Relaxed structures from a DFT study of these cases:
- (benzene)(1,3-cyclohexadiene)ruthenium adsorbed on amorphous Al2O3 with 7.2 OH per nm²
- the reaction O-H* + Ru(C6H6)(chd) → O-Ru(C6H6)(chd·H)* (Ru(C6H6)(chd) = (benzene)(1,3-cyclohexadiene)ruthenium) on amorphous Al2O3 with 7.2 OH per nm²
- the reaction O-H* + Ru(C6H6)(chd) → O-Ru(chd)(C6H6·H)* (Ru(C6H6)(chd) = (benzene)(1,3-cyclohexadiene)ruthenium) on amorphous Al2O3 with 7.2 OH per nm²
- the reaction Ru(C6H6)(chd) → Ru(C6H6)* + chd (with further changes of bonds; Ru(C6H6)(chd) = (benzene)(1,3-cyclohexadiene)ruthenium) on amorphous Al2O3 with 7.2 OH per nm²

They can include metastable forms and reference structures, such as a clean host or a free molecule. Learned potentials proposed many of the starting structures, and made any amorphous part.

A slab (Al36H14O61), relaxed in r2SCAN+rVV10 with the first 52 atoms held:
111
Lattice="10.3634 0 0 -0.0736 10.699 0 0 0 32.5" pbc="T T F"
H 0.559 4.656 6
H 9.607 0.713 6.198
H 5.632 10.403 6.731
O 0.467 5.129 6.828
O 9.748 10.666 6.761
H 9.216 6.821 7.071
O 5.081 10.394 7.52
H 5.85 3.325 7.611
H 1.074 0.032 7.696
O 8.667 6.339 7.703
O 9.895 2.857 7.856
O 7.309 9.059 7.923
O 7.394 1.112 8.008
O 5.21 2.731 8.013
O 2.407 3.369 8.13
Al 9.449 4.684 8.081
Al 1.776 5.05 8.104
O 2.843 6.349 8.106
Al 8.641 10.293 8.097
O 1.708 0.529 8.281
Al 1.059 2.227 8.485
Al 5.694 1.061 8.626
O 7.882 4.029 8.639
O 9.609 8.793 8.656
Al 8.473 2.212 8.85
Al 5.698 9.097 8.78
Al 8.071 7.672 8.858
O 3.776 9.044 9.201
Al 3.864 3.176 9.336
O 0.419 4.942 9.326
O 9.387 0.712 9.424
Al 3.141 7.388 9.432
O 4.031 1.361 9.509
O 6.329 7.542 9.528
Al 2.936 10.63 9.5
O 5.972 10.427 9.972
Al 6.879 4.149 10.114
O 0.801 2.328 10.245
O 5.134 4.168 10.174
Al 10.305 8.272 10.16
O 1.593 7.613 10.329
O 9.011 7.104 10.36
O 7.605 2.534 10.503
O 2.728 4.054 10.619
Al 0.226 0.58 10.739
O 4.096 6.629 10.674
Al 0.954 4.024 10.782
O 1.936 10.629 10.955
O 7.274 5.504 11.122
Al 5.875 6.843 11.183
O 9.971 9.604 11.252
Al 4.009 4.947 11.604
Al 5.891 10.121 11.641
Al 8.892 5.934 11.701
O 10.054 4.548 11.951
Al 8.017 1.819 12.086
Al 1.986 7.266 12.085
O 9.745 1.327 12.215
O 6.377 8.448 12.191
O 4.39 10.533 12.496
O 6.891 0.555 12.574
O 2.478 5.65 12.571
O 5.235 5.971 12.622
O 0.262 7.425 12.664
Al 2.555 10.394 12.687
O 4.518 3.564 12.763
Al 10.094 9.126 12.899
O 2.734 8.533 13.064
O 7.634 3.126 13.175
O 2.315 1.426 13.323
O 8.611 5.93 13.511
O 0.882 10.226 13.53
Al 0.41 1.208 13.709
Al 3.497 2.59 13.83
Al 6.014 3.339 13.774
Al 9.677 4.363 13.809
Al 7.061 8.504 13.874
Al 5.345 0.237 14.037
O 8.814 8.637 13.975
O 0.308 2.918 14.332
Al 2.268 5.353 14.318
Al 5.127 6.142 14.328
O 5.079 1.915 14.5
O 0.549 5.515 14.526
Al 9.96 7.037 14.464
H 1.244 3.253 14.667
O 2.632 3.739 14.795
O 6.488 7.145 14.808
O 6.618 9.995 14.779
O 9.436 0.914 14.948
O 6.046 4.714 14.917
O 3.49 6.572 14.881
Al 2.843 8.337 14.936
O 3.885 9.993 14.901
Al 7.644 5.624 15.095
O 0.977 8.048 15.177
O 8.654 4.13 15.339
Al 8.058 10.643 15.634
Al 9.187 2.518 15.869
O 8.853 6.737 15.938
H 3.891 10.066 15.873
H 0.801 8.408 16.056
H 8.572 7.583 16.343
O 7.623 1.545 16.355
O 3.014 8.632 16.69
O 8.525 9.404 16.765
H 6.865 1.822 16.869
O 10.17 2.653 17.265
H 2.974 7.894 17.296
H 0.223 1.901 17.681
H 8.608 9.601 17.698

A slab (Al36C12H28O61Ru), relaxed in r2SCAN+rVV10 with the first 52 atoms held:
138
Lattice="10.3634 0 0 -0.0736 10.699 0 0 0 32.5" pbc="T T F"
H 0.559 4.656 6
H 9.607 0.713 6.198
H 5.632 10.403 6.731
O 0.467 5.129 6.828
O 9.748 10.666 6.761
H 9.216 6.821 7.071
O 5.081 10.394 7.52
H 5.85 3.325 7.611
H 1.074 0.032 7.696
O 8.667 6.339 7.703
O 9.895 2.857 7.856
O 7.309 9.059 7.923
O 7.394 1.112 8.008
O 5.21 2.731 8.013
O 2.407 3.369 8.13
Al 9.449 4.684 8.081
Al 1.776 5.05 8.104
O 2.843 6.349 8.106
Al 8.641 10.293 8.097
O 1.708 0.529 8.281
Al 1.059 2.227 8.485
Al 5.694 1.061 8.626
O 7.882 4.029 8.639
O 9.609 8.793 8.656
Al 8.473 2.212 8.85
Al 5.698 9.097 8.78
Al 8.071 7.672 8.858
O 3.776 9.044 9.201
Al 3.864 3.176 9.336
O 0.419 4.942 9.326
O 9.387 0.712 9.424
Al 3.141 7.388 9.432
O 4.031 1.361 9.509
O 6.329 7.542 9.528
Al 2.936 10.63 9.5
O 5.972 10.427 9.972
Al 6.879 4.149 10.114
O 0.801 2.328 10.245
O 5.134 4.168 10.174
Al 10.305 8.272 10.16
O 1.593 7.613 10.329
O 9.011 7.104 10.36
O 7.605 2.534 10.503
O 2.728 4.054 10.619
Al 0.226 0.58 10.739
O 4.096 6.629 10.674
Al 0.954 4.024 10.782
O 1.936 10.629 10.955
O 7.274 5.504 11.122
Al 5.875 6.843 11.183
O 9.971 9.604 11.252
Al 4.009 4.947 11.604
Al 8.889 5.931 11.689
Al 5.934 10.148 11.681
O 10.063 4.557 11.96
Al 8.085 1.781 12.05
Al 1.972 7.275 12.089
O 9.832 1.385 12.203
O 6.324 8.408 12.167
O 7.246 0.34 12.43
O 2.469 5.654 12.574
O 5.228 5.941 12.615
O 4.434 10.526 12.633
O 0.245 7.449 12.681
Al 2.548 10.375 12.689
O 4.52 3.531 12.766
Al 10.051 9.156 12.899
O 2.729 8.526 13.08
O 7.611 3.029 13.184
O 2.331 1.403 13.357
O 8.62 5.939 13.5
O 0.873 10.224 13.519
Al 0.436 1.217 13.705
Al 3.499 2.583 13.837
Al 6.007 3.27 13.774
Al 9.713 4.378 13.811
Al 7.013 8.509 13.815
O 8.764 8.685 13.983
O 0.33 2.93 14.338
Al 2.275 5.355 14.314
Al 5.12 6.117 14.312
Al 5.033 0.064 14.351
Al 9.946 7.05 14.448
O 5.049 1.849 14.536
O 0.559 5.533 14.551
H 1.253 3.256 14.68
O 6.514 9.971 14.738
O 2.657 3.748 14.81
O 6.48 7.131 14.777
O 9.442 0.922 14.912
O 6.042 4.683 14.901
O 3.493 6.568 14.892
Al 2.792 8.331 14.966
Al 7.632 5.625 15.058
O 0.925 8.092 15.174
O 3.696 9.881 15.208
O 8.644 4.137 15.3
Al 8.041 10.602 15.475
Al 9.069 2.49 15.816
O 8.838 6.739 15.925
H 0.763 8.277 16.108
H 3.627 1.438 16.241
O 7.529 1.494 16.227
H 8.558 7.602 16.301
H 6.622 1.776 16.369
H 6.17 8.681 16.738
O 8.563 9.423 16.662
O 2.756 8.207 16.845
H 1.349 1.049 16.979
H 3.049 7.375 17.22
C 3.5 1.304 17.307
O 9.942 2.504 17.297
Ru 3.806 9.913 17.506
H 0.005 3.309 17.587
C 5.598 8.814 17.646
H 8.403 9.618 17.587
C 2.132 0.859 17.722
H 5.041 2.794 17.675
H 5.067 6.74 17.746
H 2.007 10.39 17.737
H 6.509 0.149 18.072
C 4.148 2.33 18.085
C 5.732 10.066 18.334
C 5.355 7.542 18.436
H 6.297 7.21 18.889
C 1.702 1.311 19.068
C 3.666 2.732 19.284
H 3.412 7.105 19.34
H 0.737 0.97 19.423
C 4.747 10.264 19.353
C 4.272 7.76 19.508
C 3.812 9.202 19.505
C 2.437 2.175 19.792
H 4.712 0.52 19.85
H 4.18 3.495 19.858
H 2.937 9.418 20.115
H 4.645 7.501 20.505
H 2.073 2.507 20.758

A slab (Al36C6H20O61Ru), relaxed in r2SCAN+rVV10 with the first 52 atoms held:
124
Lattice="10.3634 0 0 -0.0736 10.699 0 0 0 32.5" pbc="T T F"
H 0.559 4.656 6
H 9.607 0.713 6.198
H 5.632 10.403 6.731
O 0.467 5.129 6.828
O 9.748 10.666 6.761
H 9.216 6.821 7.071
O 5.081 10.394 7.52
H 5.85 3.325 7.611
H 1.074 0.032 7.696
O 8.667 6.339 7.703
O 9.895 2.857 7.856
O 7.309 9.059 7.923
O 7.394 1.112 8.008
O 5.21 2.731 8.013
O 2.407 3.369 8.13
Al 9.449 4.684 8.081
Al 1.776 5.05 8.104
O 2.843 6.349 8.106
Al 8.641 10.293 8.097
O 1.708 0.529 8.281
Al 1.059 2.227 8.485
Al 5.694 1.061 8.626
O 7.882 4.029 8.639
O 9.609 8.793 8.656
Al 8.473 2.212 8.85
Al 5.698 9.097 8.78
Al 8.071 7.672 8.858
O 3.776 9.044 9.201
Al 3.864 3.176 9.336
O 0.419 4.942 9.326
O 9.387 0.712 9.424
Al 3.141 7.388 9.432
O 4.031 1.361 9.509
O 6.329 7.542 9.528
Al 2.936 10.63 9.5
O 5.972 10.427 9.972
Al 6.879 4.149 10.114
O 0.801 2.328 10.245
O 5.134 4.168 10.174
Al 10.305 8.272 10.16
O 1.593 7.613 10.329
O 9.011 7.104 10.36
O 7.605 2.534 10.503
O 2.728 4.054 10.619
Al 0.226 0.58 10.739
O 4.096 6.629 10.674
Al 0.954 4.024 10.782
O 1.936 10.629 10.955
O 7.274 5.504 11.122
Al 5.875 6.843 11.183
O 9.971 9.604 11.252
Al 4.009 4.947 11.604
Al 8.89 5.938 11.697
Al 5.937 10.14 11.671
O 10.06 4.551 11.965
Al 8.07 1.786 12.06
Al 1.961 7.256 12.075
O 9.817 1.378 12.208
O 6.334 8.414 12.186
O 7.205 0.359 12.462
O 2.459 5.641 12.57
O 5.231 5.947 12.611
O 4.433 10.534 12.58
O 0.236 7.426 12.671
Al 2.549 10.374 12.707
O 4.499 3.555 12.773
Al 10.05 9.136 12.895
O 2.725 8.51 13.041
O 7.601 3.042 13.19
O 2.291 1.422 13.319
O 8.609 5.929 13.509
O 0.861 10.209 13.533
Al 0.416 1.198 13.713
Al 3.468 2.584 13.816
Al 5.992 3.282 13.782
Al 9.694 4.378 13.811
Al 7.018 8.528 13.845
O 8.775 8.641 13.984
Al 5.053 0.112 14.278
Al 2.265 5.353 14.313
Al 5.118 6.128 14.304
O 0.295 2.91 14.385
O 5.019 1.869 14.497
Al 9.937 7.051 14.468
O 0.55 5.532 14.553
H 1.236 3.244 14.702
O 2.621 3.737 14.814
O 6.467 7.147 14.793
O 6.497 9.993 14.788
O 9.386 0.912 14.915
O 6.032 4.696 14.904
O 3.486 6.571 14.868
Al 2.791 8.335 14.912
O 3.599 9.984 15.01
Al 7.621 5.622 15.065
O 0.951 8.063 15.192
O 8.648 4.143 15.319
Al 7.972 10.674 15.58
Al 9.154 2.51 15.815
O 8.819 6.737 15.944
H 0.722 8.636 15.938
O 7.567 1.589 16.329
H 8.506 7.58 16.325
H 1.544 10.3 16.429
H 5.103 1.855 16.737
O 2.967 8.318 16.778
O 8.358 9.479 16.793
H 2.78 2.63 16.991
H 3.763 7.9 17.115
Ru 3.04 10.384 17.052
H 7.201 1.721 17.205
O 10.041 2.557 17.304
H 9.047 9.705 17.422
C 4.476 1.357 17.466
C 3.138 1.807 17.597
H -0.023 3.427 17.572
H 5.923 10.601 18.084
C 4.982 0.261 18.215
C 2.249 1.084 18.434
H 1.202 1.363 18.436
C 3.99 10.233 19.004
C 2.638 10.654 19.155
H 4.306 9.308 19.474
H 1.948 10.061 19.741

A slab (Al36C12H28O61Ru), relaxed in r2SCAN+rVV10 with the first 52 atoms held:
138
Lattice="10.3634 0 0 -0.0736 10.699 0 0 0 32.5" pbc="T T F"
H 0.559 4.656 6
H 9.607 0.713 6.198
H 5.632 10.403 6.731
O 0.467 5.129 6.828
O 9.748 10.666 6.761
H 9.216 6.821 7.071
O 5.081 10.394 7.52
H 5.85 3.325 7.611
H 1.074 0.032 7.696
O 8.667 6.339 7.703
O 9.895 2.857 7.856
O 7.309 9.059 7.923
O 7.394 1.112 8.008
O 5.21 2.731 8.013
O 2.407 3.369 8.13
Al 9.449 4.684 8.081
Al 1.776 5.05 8.104
O 2.843 6.349 8.106
Al 8.641 10.293 8.097
O 1.708 0.529 8.281
Al 1.059 2.227 8.485
Al 5.694 1.061 8.626
O 7.882 4.029 8.639
O 9.609 8.793 8.656
Al 8.473 2.212 8.85
Al 5.698 9.097 8.78
Al 8.071 7.672 8.858
O 3.776 9.044 9.201
Al 3.864 3.176 9.336
O 0.419 4.942 9.326
O 9.387 0.712 9.424
Al 3.141 7.388 9.432
O 4.031 1.361 9.509
O 6.329 7.542 9.528
Al 2.936 10.63 9.5
O 5.972 10.427 9.972
Al 6.879 4.149 10.114
O 0.801 2.328 10.245
O 5.134 4.168 10.174
Al 10.305 8.272 10.16
O 1.593 7.613 10.329
O 9.011 7.104 10.36
O 7.605 2.534 10.503
O 2.728 4.054 10.619
Al 0.226 0.58 10.739
O 4.096 6.629 10.674
Al 0.954 4.024 10.782
O 1.936 10.629 10.955
O 7.274 5.504 11.122
Al 5.875 6.843 11.183
O 9.971 9.604 11.252
Al 4.009 4.947 11.604
Al 5.883 10.117 11.638
Al 8.892 5.928 11.705
O 10.067 4.552 11.96
Al 8.006 1.813 12.088
Al 1.992 7.28 12.082
O 9.726 1.309 12.216
O 6.374 8.448 12.191
O 4.383 10.543 12.488
O 6.882 0.545 12.577
O 2.468 5.648 12.555
O 5.236 5.972 12.617
O 0.285 7.443 12.681
Al 2.549 10.394 12.694
O 4.488 3.605 12.802
Al 10.1 9.144 12.904
O 2.752 8.527 13.073
O 7.605 3.115 13.173
O 2.291 1.448 13.286
O 8.627 5.945 13.509
O 0.888 10.243 13.534
Al 0.371 1.229 13.733
Al 3.508 2.542 13.782
Al 6.011 3.348 13.797
Al 9.7 4.355 13.835
Al 7.075 8.514 13.869
Al 5.356 0.226 14.032
O 8.826 8.633 13.976
Al 2.255 5.387 14.284
Al 5.137 6.15 14.319
O 0.188 2.886 14.392
O 5.068 1.91 14.47
O 0.559 5.527 14.549
Al 9.966 7.059 14.47
O 2.6 3.714 14.797
O 6.495 7.151 14.795
O 6.617 9.988 14.782
H 1.667 3.337 14.919
O 6.03 4.725 14.928
O 3.493 6.532 14.864
O 3.871 10.005 14.883
O 9.45 0.833 15.015
Al 2.878 8.334 14.953
Al 7.643 5.649 15.09
O 1.007 8.055 15.207
O 8.619 4.172 15.339
Al 8.023 10.642 15.695
H 1.996 0.825 15.776
Al 9.197 2.527 15.765
H 3.826 10.185 15.84
O 8.857 6.763 15.944
H 0.832 8.423 16.084
O 7.583 1.584 16.285
H 8.566 7.609 16.35
H 3.954 2.219 16.693
O 3.166 8.528 16.684
C 2.262 0.872 16.828
O 8.415 9.384 16.83
H 6.909 1.853 16.91
H 1.577 5.889 17.024
O 9.951 2.768 17.34
H 3.017 7.804 17.293
C 3.415 1.563 17.375
H 0.42 10.516 17.613
H 9.809 3.676 17.657
H 3.524 4.548 17.694
C 1.452 0.277 17.842
H 8.552 9.567 17.759
H 4.906 0.067 17.893
C 1.523 5.286 17.925
Ru 1.625 2.333 18.147
C 2.611 4.484 18.276
C 4.298 0.846 18.382
H 9.912 6.01 18.441
C 0.359 5.344 18.709
H 5.003 1.565 18.815
C 1.958 0.509 19.166
C 3.417 0.235 19.479
C 2.588 3.663 19.454
H 3.511 9.853 19.565
C 0.272 4.482 19.799
H 3.501 3.332 19.933
H 1.271 0.295 19.984
C 1.322 3.609 20.126
H 9.728 4.448 20.392
H 3.661 0.666 20.454
H 1.229 2.991 21.011
